Relaxed structures from a DFT study of Si on Ga's site at the threading edge (a-type) dislocation in GaN (P63mc)

They can include metastable forms and reference structures, such as a clean host or a free molecule. Learned potentials proposed many of the starting structures, and made any amorphous part.

The defect in the dipole's cell (Ga339N340Si, charge +1), relaxed in r2SCAN:
680
Lattice="27.1075 0 -0.0001 1.6682 27.6389 -0.0003 0 0 10.3674" pbc="T T T"
Ga 19.487 0.194 0
Ga 22.846 0.237 0
Ga 16.128 0.278 0
Ga 26.245 0.387 -0.001
Ga 12.728 0.471 -0.001
Ga 19.618 11.155 0.002
Ga 22.69 11.174 -0.001
Ga 16.572 11.286 0
Ga 21.137 13.902 0.01
Ga 18.133 13.993 0.012
Ga 24.182 14.014 0.004
Ga 15.15 14.254 0.003
Ga 22.631 16.698 0.008
Ga 16.739 17.027 0.01
Ga 13.757 17.227 -0.001
Ga 18.441 19.712 0.01
Ga 23.849 19.75 0.004
Ga 26.864 19.946 0.001
Ga 15.436 19.96 0.003
Ga 12.341 20.098 0
Ga 21.185 22.323 0.047
Ga 17.582 22.537 0.006
Ga 24.737 22.545 0.006
Ga 28.119 22.727 -0.001
Ga 14.199 22.758 -0.001
Ga 19.45 25.124 0.007
Ga 22.857 25.115 0.006
Ga 16.024 25.329 0.002
Ga 26.289 25.292 0.003
Ga 2.582 25.463 0
Ga 12.631 25.526 -0.001
Ga 21.127 19.195 0.124
N 19.66 16.693 1.745
N 18.024 8.427 1.947
N 21.157 8.385 1.947
N 24.293 8.44 1.945
N 14.928 8.56 1.945
N 27.399 8.583 1.943
N 3.313 8.806 1.932
N 11.91 8.772 1.937
N 6.129 9.2 1.883
N 9.09 9.169 1.888
N 19.621 11.177 1.941
N 22.687 11.185 1.939
N 16.582 11.306 1.941
N 25.731 11.317 1.938
N 1.618 11.546 1.935
N 13.593 11.525 1.939
N 4.554 11.836 1.918
N 10.662 11.813 1.922
N 7.614 11.943 1.915
N 21.147 13.922 1.93
N 18.139 14.024 1.935
N 24.164 14.037 1.935
N 15.172 14.282 1.944
N 27.138 14.292 1.937
N 3.012 14.531 1.932
N 12.197 14.518 1.935
N 6.066 14.662 1.929
N 9.154 14.658 1.93
N 22.624 16.718 1.92
N 16.75 17.032 1.944
N 25.549 17.031 1.936
N 13.762 17.247 1.94
N 1.443 17.25 1.938
N 4.506 17.387 1.937
N 7.61 17.433 1.938
N 10.709 17.387 1.939
N 21.132 19.47 1.914
N 18.404 19.757 1.93
N 23.879 19.767 1.934
N 15.419 19.968 1.942
N 26.881 19.955 1.94
N 2.876 20.09 1.943
N 12.334 20.103 1.945
N 6.029 20.167 1.944
N 9.192 20.172 1.945
N 19.487 0.169 1.967
N 22.842 0.207 1.966
N 16.133 0.25 1.967
N 12.733 0.439 1.967
N 26.241 0.351 1.962
N 2.543 0.523 1.963
N 9.325 0.638 1.97
N 5.948 0.67 1.969
N 17.844 2.916 1.961
N 21.157 2.891 1.96
N 14.505 3.028 1.963
N 24.488 2.953 1.959
N 0.755 3.09 1.96
N 11.105 3.227 1.967
N 4.175 3.276 1.966
N 7.642 3.443 1.98
N 19.53 5.626 1.955
N 22.789 5.637 1.954
N 16.267 5.695 1.957
N 26.069 5.724 1.955
N 12.967 5.843 1.961
N 2.289 5.884 1.959
N 9.565 6.114 1.972
N 5.707 6.157 1.97
N 21.154 22.309 2.005
N 17.584 22.52 1.969
N 24.734 22.514 1.969
N 14.198 22.738 1.96
N 28.122 22.703 1.957
N 4.332 22.835 1.955
N 7.617 22.891 1.955
N 10.896 22.86 1.956
N 19.452 25.101 1.977
N 22.852 25.086 1.976
N 16.029 25.299 1.967
N 26.285 25.255 1.966
N 2.579 25.43 1.961
N 12.635 25.5 1.964
N 5.949 25.565 1.961
N 9.288 25.593 1.963
Ga 19.688 18.503 2.548
Ga 19.495 2.022 2.591
Ga 16.154 2.103 2.591
Ga 22.833 2.056 2.59
Ga 26.204 2.189 2.591
Ga 12.768 2.288 2.593
Ga 2.501 2.363 2.593
Ga 5.932 2.531 2.596
Ga 9.342 2.501 2.596
Ga 21.161 4.733 2.589
Ga 17.882 4.758 2.59
Ga 24.449 4.792 2.589
Ga 0.665 4.925 2.588
Ga 14.581 4.87 2.59
Ga 4.06 5.115 2.593
Ga 11.209 5.068 2.594
Ga 7.653 5.309 2.633
Ga 16.428 7.531 2.592
Ga 19.577 7.463 2.592
Ga 22.743 7.473 2.591
Ga 25.898 7.559 2.59
Ga 1.898 7.705 2.59
Ga 13.328 7.67 2.592
Ga 4.906 7.916 2.588
Ga 10.314 7.882 2.592
Ga 21.158 10.212 2.593
Ga 18.063 10.255 2.594
Ga 24.251 10.271 2.591
Ga 15.014 10.397 2.592
Ga 27.304 10.42 2.589
Ga 3.19 10.645 2.583
Ga 12.023 10.614 2.587
Ga 6.107 10.987 2.582
Ga 9.107 10.964 2.584
Ga 19.618 12.986 2.601
Ga 22.692 12.998 2.595
Ga 16.577 13.129 2.596
Ga 25.729 13.145 2.589
Ga 1.6 13.387 2.584
Ga 13.603 13.367 2.589
Ga 4.573 13.646 2.585
Ga 10.637 13.626 2.587
Ga 7.608 13.742 2.585
Ga 21.149 15.72 2.562
Ga 18.114 15.837 2.562
Ga 24.18 15.851 2.589
Ga 15.175 16.123 2.595
Ga 27.125 16.134 2.586
Ga 12.191 16.346 2.589
Ga 3.014 16.357 2.586
Ga 6.069 16.481 2.586
Ga 9.146 16.477 2.587
Ga 22.592 18.526 2.578
Ga 16.835 18.88 2.601
Ga 25.453 18.875 2.589
Ga 1.368 19.085 2.588
Ga 13.831 19.086 2.591
Ga 4.472 19.217 2.587
Ga 10.742 19.218 2.588
Ga 7.61 19.262 2.587
Ga 19.233 21.48 2.579
Ga 23.09 21.49 2.585
Ga 15.808 21.776 2.583
Ga 26.503 21.759 2.583
Ga 2.713 21.915 2.585
Ga 12.506 21.931 2.586
Ga 5.988 21.998 2.586
Ga 9.244 22.004 2.586
Ga 21.15 24.184 2.591
Ga 24.616 24.347 2.59
Ga 17.691 24.363 2.588
Ga 28.031 24.532 2.589
Ga 14.282 24.575 2.589
Ga 4.293 24.669 2.588
Ga 7.622 24.729 2.588
Ga 10.938 24.699 2.589
Ga 19.465 26.969 2.591
Ga 22.838 26.951 2.591
Ga 16.063 27.149 2.591
Ga 26.242 27.095 2.591
Ga 2.543 27.266 2.591
Ga 12.66 27.349 2.591
Ga 5.939 27.41 2.59
Ga 9.297 27.443 2.591
Ga 7.6 8.454 2.713
N 21.161 4.749 4.547
N 17.885 4.773 4.548
N 24.446 4.812 4.546
N 0.657 4.948 4.547
N 16.437 7.529 4.537
N 19.579 7.467 4.539
N 22.74 7.478 4.538
N 25.888 7.559 4.534
N 1.877 7.695 4.528
N 13.348 7.659 4.532
N 4.867 7.89 4.517
N 10.348 7.856 4.522
N 7.597 8.159 4.506
N 18.06 10.249 4.535
N 21.156 10.209 4.534
N 24.252 10.263 4.532
N 15.009 10.38 4.533
N 27.309 10.403 4.529
N 3.197 10.626 4.524
N 12.015 10.594 4.528
N 6.121 10.946 4.5
N 9.092 10.92 4.503
N 19.61 12.983 4.536
N 22.691 12.989 4.531
N 16.568 13.113 4.533
N 25.741 13.126 4.527
N 13.591 13.345 4.531
N 1.613 13.366 4.527
N 4.587 13.623 4.518
N 10.623 13.602 4.521
N 7.608 13.721 4.515
N 21.139 15.705 4.487
N 18.107 15.817 4.49
N 24.192 15.824 4.52
N 15.173 16.102 4.537
N 27.131 16.113 4.529
N 3.023 16.34 4.528
N 12.184 16.328 4.531
N 6.073 16.468 4.526
N 9.143 16.463 4.527
N 19.664 18.436 4.457
N 22.615 18.464 4.491
N 16.851 18.849 4.539
N 25.439 18.853 4.53
N 1.361 19.072 4.536
N 13.84 19.069 4.538
N 4.471 19.211 4.536
N 10.746 19.209 4.537
N 7.612 19.258 4.536
N 2.707 21.926 4.548
N 12.514 21.937 4.55
N 5.988 22.008 4.546
N 9.248 22.012 4.546
N 19.495 2.042 4.555
N 16.153 2.125 4.556
N 22.833 2.08 4.553
N 26.204 2.22 4.552
N 12.766 2.317 4.558
N 2.501 2.397 4.556
N 9.339 2.524 4.567
N 5.934 2.556 4.566
N 14.588 4.888 4.55
N 4.054 5.141 4.557
N 11.213 5.093 4.559
N 7.648 5.322 4.591
N 19.225 21.487 4.569
N 23.077 21.503 4.569
N 15.819 21.78 4.556
N 26.49 21.769 4.554
N 21.149 24.189 4.574
N 17.689 24.388 4.56
N 24.613 24.375 4.56
N 14.283 24.598 4.555
N 28.029 24.56 4.553
N 4.294 24.694 4.552
N 7.624 24.749 4.551
N 10.939 24.718 4.553
N 19.464 26.987 4.562
N 22.837 26.971 4.561
N 26.242 27.127 4.555
N 16.06 27.178 4.558
N 2.544 27.3 4.554
N 5.941 27.437 4.557
N 12.656 27.375 4.559
N 9.297 27.467 4.558
Ga 19.487 0.194 5.184
Ga 22.846 0.237 5.183
Ga 16.127 0.279 5.184
Ga 26.245 0.387 5.183
Ga 12.727 0.473 5.183
Ga 2.546 0.558 5.182
Ga 5.948 0.695 5.182
Ga 9.321 0.663 5.183
Ga 17.844 2.935 5.181
Ga 21.159 2.911 5.181
Ga 24.49 2.978 5.18
Ga 0.756 3.121 5.179
Ga 14.503 3.053 5.18
Ga 4.175 3.311 5.179
Ga 11.101 3.258 5.18
Ga 7.64 3.454 5.181
Ga 19.532 5.632 5.179
Ga 22.789 5.645 5.178
Ga 16.271 5.7 5.177
Ga 26.067 5.734 5.175
Ga 2.283 5.895 5.17
Ga 12.971 5.85 5.172
Ga 9.56 6.135 5.168
Ga 5.708 6.186 5.167
Ga 18.024 8.414 5.182
Ga 21.158 8.376 5.181
Ga 24.295 8.43 5.18
Ga 14.929 8.54 5.182
Ga 27.397 8.567 5.179
Ga 11.915 8.746 5.179
Ga 3.304 8.784 5.176
Ga 6.157 9.143 5.154
Ga 9.055 9.11 5.157
Ga 19.617 11.154 5.185
Ga 22.694 11.163 5.184
Ga 16.569 11.279 5.185
Ga 25.745 11.295 5.181
Ga 1.631 11.522 5.176
Ga 13.578 11.497 5.179
Ga 4.575 11.807 5.171
Ga 10.638 11.781 5.173
Ga 7.612 11.917 5.17
Ga 21.152 13.905 5.183
Ga 18.119 14.004 5.182
Ga 24.187 14.008 5.183
Ga 15.146 14.253 5.182
Ga 27.159 14.268 5.177
Ga 3.031 14.509 5.177
Ga 12.174 14.494 5.18
Ga 6.072 14.647 5.176
Ga 9.143 14.641 5.177
Ga 19.647 16.66 5.174
Ga 22.641 16.669 5.178
Ga 16.736 17.005 5.178
Ga 25.566 17.013 5.181
Ga 1.456 17.233 5.181
Ga 13.744 17.231 5.185
Ga 4.513 17.377 5.18
Ga 7.608 17.426 5.18
Ga 10.699 17.375 5.182
Ga 18.444 19.733 5.184
Ga 23.852 19.745 5.186
Ga 26.867 19.947 5.184
Ga 15.431 19.96 5.186
Ga 2.871 20.09 5.182
Ga 12.337 20.1 5.184
Ga 6.028 20.17 5.181
Ga 9.192 20.174 5.182
Ga 21.162 22.33 5.226
Ga 24.733 22.543 5.19
Ga 17.58 22.551 5.19
Ga 28.119 22.728 5.183
Ga 14.198 22.76 5.183
Ga 4.331 22.855 5.181
Ga 7.617 22.908 5.181
Ga 10.896 22.877 5.181
Ga 19.447 25.129 5.189
Ga 22.856 25.115 5.19
Ga 16.021 25.334 5.186
Ga 26.289 25.291 5.186
Ga 2.582 25.463 5.183
Ga 12.63 25.527 5.183
Ga 5.951 25.591 5.182
Ga 9.287 25.617 5.182
Ga 21.13 19.187 5.315
N 22.842 0.207 7.149
N 26.241 0.35 7.146
N 2.543 0.523 7.147
N 17.844 2.916 7.145
N 21.157 2.891 7.144
N 14.505 3.027 7.147
N 24.487 2.953 7.143
N 0.755 3.09 7.144
N 4.175 3.276 7.149
N 19.529 5.626 7.139
N 22.788 5.637 7.138
N 16.267 5.695 7.141
N 26.069 5.724 7.139
N 12.967 5.843 7.145
N 2.289 5.884 7.143
N 18.024 8.427 7.131
N 21.157 8.386 7.131
N 24.293 8.44 7.129
N 14.928 8.56 7.13
N 27.399 8.583 7.126
N 3.313 8.806 7.116
N 11.91 8.771 7.121
N 6.129 9.2 7.066
N 9.09 9.169 7.072
N 19.621 11.177 7.124
N 22.686 11.184 7.125
N 16.582 11.304 7.127
N 25.732 11.316 7.122
N 1.618 11.546 7.119
N 13.592 11.524 7.123
N 4.555 11.836 7.102
N 10.662 11.812 7.106
N 7.614 11.943 7.098
N 21.149 13.934 7.124
N 18.134 14.035 7.126
N 24.168 14.033 7.116
N 15.168 14.279 7.124
N 27.139 14.292 7.12
N 3.012 14.531 7.115
N 12.196 14.518 7.118
N 6.066 14.662 7.113
N 9.154 14.658 7.114
N 19.658 16.694 7.088
N 22.62 16.704 7.107
N 16.752 17.02 7.13
N 25.549 17.032 7.123
N 13.759 17.248 7.127
N 1.444 17.25 7.122
N 4.507 17.387 7.122
N 7.61 17.433 7.122
N 10.708 17.387 7.123
N 21.125 19.454 7.117
N 18.415 19.744 7.124
N 23.88 19.767 7.116
N 15.418 19.968 7.126
N 26.882 19.955 7.124
N 2.876 20.09 7.127
N 12.333 20.103 7.129
N 6.029 20.167 7.128
N 9.192 20.172 7.129
N 14.199 22.737 7.144
N 28.122 22.703 7.141
N 4.332 22.835 7.138
N 7.617 22.891 7.139
N 10.896 22.86 7.14
N 26.284 25.254 7.149
N 2.579 25.43 7.144
N 12.635 25.499 7.148
N 5.949 25.565 7.145
N 9.288 25.593 7.146
N 16.133 0.25 7.151
N 19.487 0.169 7.151
N 12.734 0.439 7.151
N 9.325 0.638 7.154
N 5.948 0.67 7.153
N 11.105 3.226 7.151
N 7.642 3.443 7.164
N 9.565 6.113 7.156
N 5.707 6.157 7.154
N 21.152 22.306 7.185
N 17.587 22.516 7.157
N 24.733 22.513 7.153
N 19.452 25.1 7.16
N 22.852 25.085 7.16
N 16.03 25.298 7.152
Ga 22.598 18.516 7.746
Ga 19.495 2.021 7.774
Ga 16.154 2.102 7.775
Ga 22.832 2.055 7.774
Ga 26.204 2.188 7.774
Ga 12.768 2.288 7.777
Ga 2.501 2.363 7.776
Ga 5.932 2.531 7.78
Ga 9.342 2.5 7.78
Ga 21.161 4.733 7.773
Ga 17.882 4.758 7.774
Ga 24.449 4.792 7.772
Ga 0.665 4.925 7.772
Ga 14.582 4.87 7.773
Ga 4.06 5.115 7.777
Ga 11.209 5.068 7.778
Ga 7.653 5.309 7.817
Ga 16.428 7.531 7.776
Ga 19.577 7.463 7.775
Ga 22.743 7.473 7.774
Ga 25.898 7.559 7.774
Ga 1.898 7.705 7.773
Ga 13.328 7.67 7.776
Ga 4.906 7.916 7.772
Ga 10.314 7.882 7.775
Ga 21.157 10.213 7.776
Ga 18.064 10.256 7.777
Ga 24.251 10.271 7.775
Ga 15.013 10.397 7.775
Ga 27.305 10.419 7.772
Ga 3.191 10.645 7.767
Ga 12.022 10.614 7.77
Ga 6.107 10.987 7.766
Ga 9.107 10.964 7.768
Ga 19.616 12.989 7.771
Ga 22.692 13 7.771
Ga 16.576 13.13 7.772
Ga 25.73 13.144 7.772
Ga 1.601 13.387 7.768
Ga 13.601 13.366 7.771
Ga 4.573 13.646 7.769
Ga 10.636 13.626 7.771
Ga 7.608 13.741 7.769
Ga 21.138 15.729 7.769
Ga 18.12 15.842 7.769
Ga 24.181 15.846 7.766
Ga 15.175 16.12 7.769
Ga 27.126 16.133 7.769
Ga 12.19 16.346 7.772
Ga 3.015 16.357 7.77
Ga 6.069 16.481 7.77
Ga 9.146 16.477 7.771
Ga 19.685 18.481 7.762
Ga 16.834 18.874 7.767
Ga 25.453 18.876 7.773
Ga 1.368 19.085 7.772
Ga 13.831 19.087 7.775
Ga 4.472 19.217 7.771
Ga 10.742 19.218 7.772
Ga 7.61 19.262 7.771
Ga 19.242 21.466 7.755
Ga 23.088 21.488 7.764
Ga 15.811 21.775 7.765
Ga 26.503 21.759 7.766
Ga 2.713 21.915 7.768
Ga 12.506 21.931 7.769
Ga 5.988 21.998 7.769
Ga 9.245 22.004 7.77
Ga 21.15 24.181 7.774
Ga 24.616 24.346 7.773
Ga 17.693 24.359 7.772
Ga 28.031 24.532 7.772
Ga 14.283 24.574 7.772
Ga 4.293 24.669 7.772
Ga 7.622 24.729 7.772
Ga 10.938 24.698 7.773
Ga 22.837 26.95 7.775
Ga 19.465 26.968 7.775
Ga 16.064 27.148 7.775
Ga 26.242 27.095 7.775
Ga 2.543 27.266 7.775
Ga 12.66 27.348 7.775
Ga 5.939 27.41 7.774
Ga 9.297 27.443 7.775
Ga 7.6 8.454 7.897
N 19.495 2.041 9.739
N 16.153 2.124 9.74
N 22.833 2.08 9.737
N 26.204 2.22 9.735
N 12.767 2.316 9.742
N 2.501 2.397 9.74
N 21.161 4.75 9.731
N 17.885 4.774 9.732
N 24.446 4.812 9.73
N 0.657 4.949 9.731
N 14.588 4.888 9.734
N 4.054 5.141 9.74
N 11.214 5.093 9.743
N 16.438 7.531 9.721
N 19.579 7.469 9.723
N 22.74 7.479 9.721
N 25.886 7.562 9.718
N 1.876 7.696 9.712
N 13.349 7.661 9.716
N 4.867 7.89 9.701
N 10.348 7.856 9.705
N 7.597 8.159 9.69
N 21.156 10.213 9.718
N 18.061 10.253 9.718
N 24.248 10.271 9.716
N 15.013 10.387 9.717
N 27.307 10.406 9.713
N 3.196 10.627 9.707
N 12.017 10.595 9.711
N 6.121 10.946 9.683
N 9.092 10.92 9.687
N 19.612 12.985 9.708
N 22.679 13.013 9.71
N 16.58 13.133 9.713
N 25.733 13.131 9.711
N 13.597 13.348 9.715
N 1.611 13.367 9.711
N 4.586 13.624 9.702
N 10.625 13.603 9.705
N 7.609 13.721 9.699
N 24.156 15.83 9.701
N 15.206 16.1 9.716
N 27.119 16.113 9.713
N 3.018 16.34 9.712
N 12.196 16.326 9.715
N 6.073 16.468 9.71
N 9.147 16.463 9.711
N 19.656 18.288 9.723
N 22.602 18.479 9.66
N 16.86 18.85 9.709
N 25.431 18.852 9.715
N 1.357 19.071 9.72
N 13.847 19.067 9.722
N 4.47 19.21 9.72
N 10.749 19.208 9.721
N 7.612 19.257 9.72
N 19.254 21.431 9.748
N 15.823 21.777 9.739
N 26.49 21.768 9.738
N 2.706 21.925 9.732
N 12.516 21.935 9.733
N 5.988 22.007 9.729
N 9.249 22.011 9.73
N 17.697 24.374 9.745
N 24.614 24.376 9.743
N 14.285 24.596 9.739
N 28.029 24.56 9.737
N 4.294 24.693 9.735
N 7.624 24.749 9.735
N 10.94 24.717 9.736
N 19.464 26.984 9.746
N 22.837 26.97 9.745
N 26.243 27.128 9.739
N 16.062 27.174 9.742
N 2.544 27.3 9.738
N 5.941 27.437 9.74
N 12.657 27.374 9.742
N 9.297 27.466 9.742
N 9.339 2.524 9.751
N 5.934 2.555 9.75
N 7.649 5.322 9.775
N 21.029 15.777 9.751
N 18.218 15.874 9.754
N 23.08 21.507 9.752
N 21.15 24.182 9.758
Ga 6.157 9.144 10.338
Ga 9.055 9.11 10.341
Ga 2.546 0.558 10.366
Ga 5.948 0.694 10.366
Ga 9.322 0.662 10.366
Ga 17.844 2.935 10.365
Ga 21.159 2.912 10.364
Ga 24.49 2.978 10.363
Ga 0.755 3.122 10.363
Ga 14.503 3.053 10.364
Ga 4.175 3.311 10.363
Ga 11.102 3.258 10.364
Ga 7.64 3.454 10.365
Ga 19.532 5.634 10.363
Ga 22.789 5.646 10.362
Ga 16.271 5.701 10.361
Ga 26.066 5.736 10.359
Ga 2.282 5.896 10.353
Ga 12.972 5.851 10.356
Ga 9.561 6.135 10.352
Ga 5.708 6.186 10.351
Ga 18.024 8.416 10.366
Ga 21.158 8.378 10.365
Ga 24.293 8.434 10.364
Ga 14.931 8.544 10.366
Ga 27.396 8.568 10.363
Ga 11.915 8.746 10.363
Ga 3.304 8.784 10.36
Ga 25.744 11.298 10.365
Ga 1.63 11.522 10.36
Ga 13.578 11.498 10.364
Ga 4.574 11.807 10.355
Ga 10.639 11.781 10.357
Ga 7.612 11.917 10.354
Ga 27.157 14.268 10.362
Ga 3.03 14.509 10.361
Ga 12.177 14.493 10.364
Ga 6.072 14.647 10.36
Ga 9.145 14.641 10.361
Si 19.643 16.654 10.35
Ga 25.554 17.012 10.363
Ga 1.449 17.232 10.364
Ga 4.511 17.377 10.364
Ga 7.61 17.425 10.363
Ga 10.705 17.374 10.365
Ga 2.87 20.089 10.366
Ga 6.028 20.169 10.365
Ga 9.194 20.172 10.365
Ga 4.331 22.854 10.365
Ga 7.618 22.907 10.364
Ga 10.897 22.875 10.365
Ga 5.951 25.59 10.365
Ga 9.287 25.616 10.366
